Relaxed structures: Fm-3m ZrN(100) on P-6m2 WC(10-10)

4 cells of ZrN(100) on 5 of WC(10-10), with [01-1] along [1-21-6]; the film is strained by +0.3% and −2.2% in the plane and +0.5% along its normal. The learned potential PET-MAD placed the film on the substrate, for up to three pairs of terminations. DFT then relaxed up to 6 Å on each side of the interface, with the rest of the substrate held and the rest of the film rigid, and the same atoms of each slab alone.

The interface (25 C, 24 N, 25 W and 24 Zr atoms), relaxed in r2SCAN+rVV10:
98
Lattice="-5.6658 2.9049 0 -2.8329 -5.8098 0 0 0 38.4" pbc="T T F"
W -5.668 -2.905 6.779
W -2.835 -2.905 6.779
W -5.668 0 6.779
W -2.835 0 6.779
W -0.002 0 6.779
C -4.253 -4.358 7.505
C -7.086 -1.453 7.505
C -4.253 -1.453 7.505
C -1.42 -1.453 7.505
C -4.253 1.452 7.505
W -2.834 -4.357 9.21
W -5.667 -1.452 9.21
W -2.834 -1.452 9.21
W -5.667 1.452 9.21
W -2.834 1.452 9.21
C -7.087 -2.905 10.066
C -4.254 -2.905 10.066
C -1.421 -2.905 10.066
C -4.254 0 10.066
C -1.421 0 10.066
W -5.666 -2.905 11.74
W -2.833 -2.905 11.74
W -5.666 0 11.74
W -2.833 0 11.74
W 0 0 11.74
C -4.249 -4.357 12.578
C -7.082 -1.452 12.578
C -4.249 -1.452 12.578
C -1.416 -1.452 12.578
C -4.249 1.452 12.578
W -2.827 -4.359 14.254
W -5.662 -1.46 14.257
W -2.828 -1.455 14.257
W -5.661 1.449 14.258
W -2.83 1.446 14.259
C -7.077 -2.916 15.091
C -4.25 -2.911 15.112
C -7.069 0.002 15.088
C -4.247 -0.013 15.104
C -1.406 0.002 15.091
W -8.491 -2.9 16.769
W -5.653 -2.908 16.778
W -2.816 -2.93 16.766
W -5.667 -0.006 16.799
W -2.831 -0.023 16.759
C -7.089 -1.461 17.51
C -1.336 -1.403 17.513
C -4.28 -4.317 17.591
C -4.213 -1.523 17.58
C -4.245 1.39 17.576
Zr -3.923 -2.694 19.619
Zr -2.419 0.263 19.638
Zr -5.316 1.583 19.594
Zr -6.728 -1.224 19.7
N -3.152 -4.941 20.103
N -5.982 -3.412 20.08
N -1.816 -2.007 20.115
N -4.585 -0.469 20.131
Zr -3.169 -4.899 22.221
Zr -6.004 -3.429 22.228
N -3.885 -2.713 22.234
Zr -1.763 -1.988 22.233
N -6.715 -1.262 22.221
Zr -4.588 -0.525 22.228
N -2.46 0.199 22.212
N -5.296 1.648 22.243
N -3.171 -4.888 24.583
N -6.004 -3.436 24.583
Zr -3.88 -2.709 24.583
N -1.755 -1.983 24.583
Zr -6.713 -1.257 24.583
N -4.588 -0.531 24.583
Zr -2.463 0.195 24.583
Zr -5.296 1.648 24.583
Zr -3.171 -4.888 26.886
Zr -6.004 -3.436 26.886
N -3.88 -2.709 26.886
Zr -1.755 -1.983 26.886
N -6.713 -1.257 26.886
Zr -4.588 -0.531 26.886
N -2.463 0.195 26.886
N -5.296 1.648 26.886
N -3.17 -4.89 29.202
N -6.003 -3.437 29.202
Zr -3.881 -2.71 29.169
N -1.754 -1.985 29.202
Zr -6.714 -1.258 29.169
N -4.587 -0.532 29.202
Zr -2.465 0.195 29.169
Zr -5.298 1.647 29.169
Zr -3.171 -4.888 31.363
Zr -6.004 -3.436 31.363
Zr -1.755 -1.984 31.363
Zr -4.588 -0.531 31.363
N -3.878 -2.71 31.572
N -6.711 -1.258 31.572
N -2.462 0.195 31.572
N -5.295 1.647 31.572

The strained slab of Fm-3m ZrN(100) alone (24 N and 24 Zr atoms), relaxed in r2SCAN+rVV10:
48
Lattice="-5.6658 2.9049 0 -2.8329 -5.8098 0 0 0 25.6" pbc="T T F"
N -3.081 -4.947 6.999
N -5.914 -3.494 6.999
N -1.665 -2.042 6.999
N -4.497 -0.589 6.999
Zr -3.789 -2.768 7.173
Zr -6.622 -1.315 7.173
Zr -2.373 0.137 7.173
Zr -5.206 1.59 7.173
N -3.789 -2.768 9.338
N -6.622 -1.315 9.338
N -2.373 0.137 9.338
N -5.206 1.59 9.338
Zr -3.081 -4.946 9.381
Zr -5.914 -3.494 9.381
Zr -1.665 -2.041 9.381
Zr -4.498 -0.589 9.381
N -3.081 -4.946 11.649
N -5.914 -3.494 11.649
Zr -3.789 -2.768 11.649
N -1.665 -2.041 11.649
Zr -6.622 -1.315 11.649
N -4.498 -0.589 11.649
Zr -2.373 0.137 11.649
Zr -5.206 1.59 11.649
Zr -3.081 -4.946 13.952
Zr -5.914 -3.494 13.952
N -3.789 -2.768 13.952
Zr -1.665 -2.041 13.952
N -6.622 -1.315 13.952
Zr -4.498 -0.589 13.952
N -2.373 0.137 13.952
N -5.206 1.59 13.952
Zr -3.791 -2.768 16.235
Zr -6.624 -1.316 16.235
Zr -2.374 0.136 16.235
Zr -5.207 1.589 16.235
N -3.08 -4.948 16.268
N -5.913 -3.495 16.268
N -1.664 -2.043 16.268
N -4.497 -0.59 16.268
Zr -3.081 -4.947 18.428
Zr -5.914 -3.494 18.428
Zr -1.665 -2.042 18.428
Zr -4.498 -0.589 18.428
N -3.788 -2.768 18.638
N -6.621 -1.316 18.638
N -2.371 0.137 18.638
N -5.204 1.589 18.638
